Relaxed surfaces of P3Zr2Pd2 (R-3m)

Miller indices refer to the conventional cell with roughly a = 3.8 Å, c = 28.4 Å. A slab's termination, or an adsorbate's site, needn't be the most stable one. Unless it was free, the lattice is the bulk crystal's, which may come from another functional.

A (0001) slab (3 P, 2 Pd and 2 Zr atoms), relaxed in RPBE:
7
Lattice="3.8994 0 0 -1.9497 3.377 0 0 0 22.5696" pbc="T T F"
Pd 0 0 7.677
P 1.95 1.126 8.218
Zr 0 2.251 9.7
P 0 0 11.285
Zr 1.95 1.126 12.869
P 0 2.251 14.352
Pd 0 0 14.892

A (0001) slab with H added as an adsorbate (1 H, 9 P, 6 Pd and 6 Zr atoms), relaxed in RPBE with the first 12 atoms held:
22
Lattice="0 6.754 0 -5.8491 3.377 0 0 0 22.5696" pbc="T T F"
Pd 0 0 6.427
Pd -1.95 3.377 6.427
Pd -3.899 6.754 6.427
P -1.95 1.126 6.968
P -3.899 4.503 6.968
P 0 4.503 6.968
Zr -3.899 2.251 8.45
Zr 0 2.251 8.45
Zr -1.95 5.628 8.45
P 0 0 10.035
P -1.95 3.377 10.035
P -3.899 6.754 10.035
Zr -3.827 4.461 11.53
Zr -2.021 7.838 11.528
Zr -5.848 7.962 11.528
P -3.899 2.252 12.993
P -1.95 5.627 12.993
Pd 0 0.035 13.539
Pd -1.916 3.357 13.539
Pd -3.929 6.737 13.539
P -5.846 5.627 14.18
H -5.847 5.627 15.62

A (0001) slab with H added as an adsorbate (1 H, 9 P, 6 Pd and 6 Zr atoms), relaxed in RPBE with the first 12 atoms held:
22
Lattice="0 6.754 0 -5.8491 3.377 0 0 0 22.5696" pbc="T T F"
Pd 0 0 6.427
Pd -1.95 3.377 6.427
Pd -3.899 6.754 6.427
P -1.95 1.126 6.968
P -3.899 4.503 6.968
P 0 4.503 6.968
Zr -3.899 2.251 8.45
Zr 0 2.251 8.45
Zr -1.95 5.628 8.45
P 0 0 10.035
P -1.95 3.377 10.035
P -3.899 6.754 10.035
Zr -3.905 4.5 11.595
Zr -0.006 4.527 11.617
Zr -1.931 7.863 11.617
P -0.018 2.23 13.083
P -1.939 5.635 13.075
P -3.927 9 13.083
Pd -1.963 3.374 13.615
Pd -3.909 6.744 13.615
Pd -5.832 3.387 13.824
H -4.828 3.966 14.91

A (0001) slab with OH added as an adsorbate (1 H, 1 O, 9 P, 6 Pd and 6 Zr atoms), relaxed in RPBE with the first 12 atoms held:
23
Lattice="0 6.754 0 -5.8491 3.377 0 0 0 22.5696" pbc="T T F"
Pd 0 0 6.427
Pd -1.95 3.377 6.427
Pd -3.899 6.754 6.427
P -1.95 1.126 6.968
P -3.899 4.503 6.968
P 0 4.503 6.968
Zr -3.899 2.251 8.45
Zr 0 2.251 8.45
Zr -1.95 5.628 8.45
P 0 0 10.035
P -1.95 3.377 10.035
P -3.899 6.754 10.035
Zr -1.972 7.867 11.553
Zr -3.856 4.399 11.65
Zr -0.067 4.592 11.65
P -5.788 5.664 12.835
P -3.974 2.308 13.225
P -1.938 5.536 13.225
Pd -3.879 6.766 13.528
Pd -0.096 0.147 13.823
Pd -1.871 3.22 13.822
O -1.166 1.577 15.258
H -1.962 7.872 15.582

A (0001) slab (9 P, 6 Pd and 6 Zr atoms), relaxed in RPBE with the first 12 atoms held:
21
Lattice="0 6.754 0 -5.8491 3.377 0 0 0 22.5696" pbc="T T F"
Pd 0 0 6.427
Pd -1.95 3.377 6.427
Pd -3.899 6.754 6.427
P -1.95 1.126 6.968
P -3.899 4.503 6.968
P 0 4.503 6.968
Zr -3.899 2.251 8.45
Zr 0 2.251 8.45
Zr -1.95 5.628 8.45
P 0 0 10.035
P -1.95 3.377 10.035
P -3.899 6.754 10.035
Zr -3.899 4.502 11.623
Zr 0 4.503 11.618
Zr -1.95 7.879 11.623
P 0 2.247 13.096
P -3.895 2.253 13.097
P -1.954 5.631 13.097
Pd -1.944 3.38 13.648
Pd 0 6.747 13.648
Pd -3.905 6.757 13.648
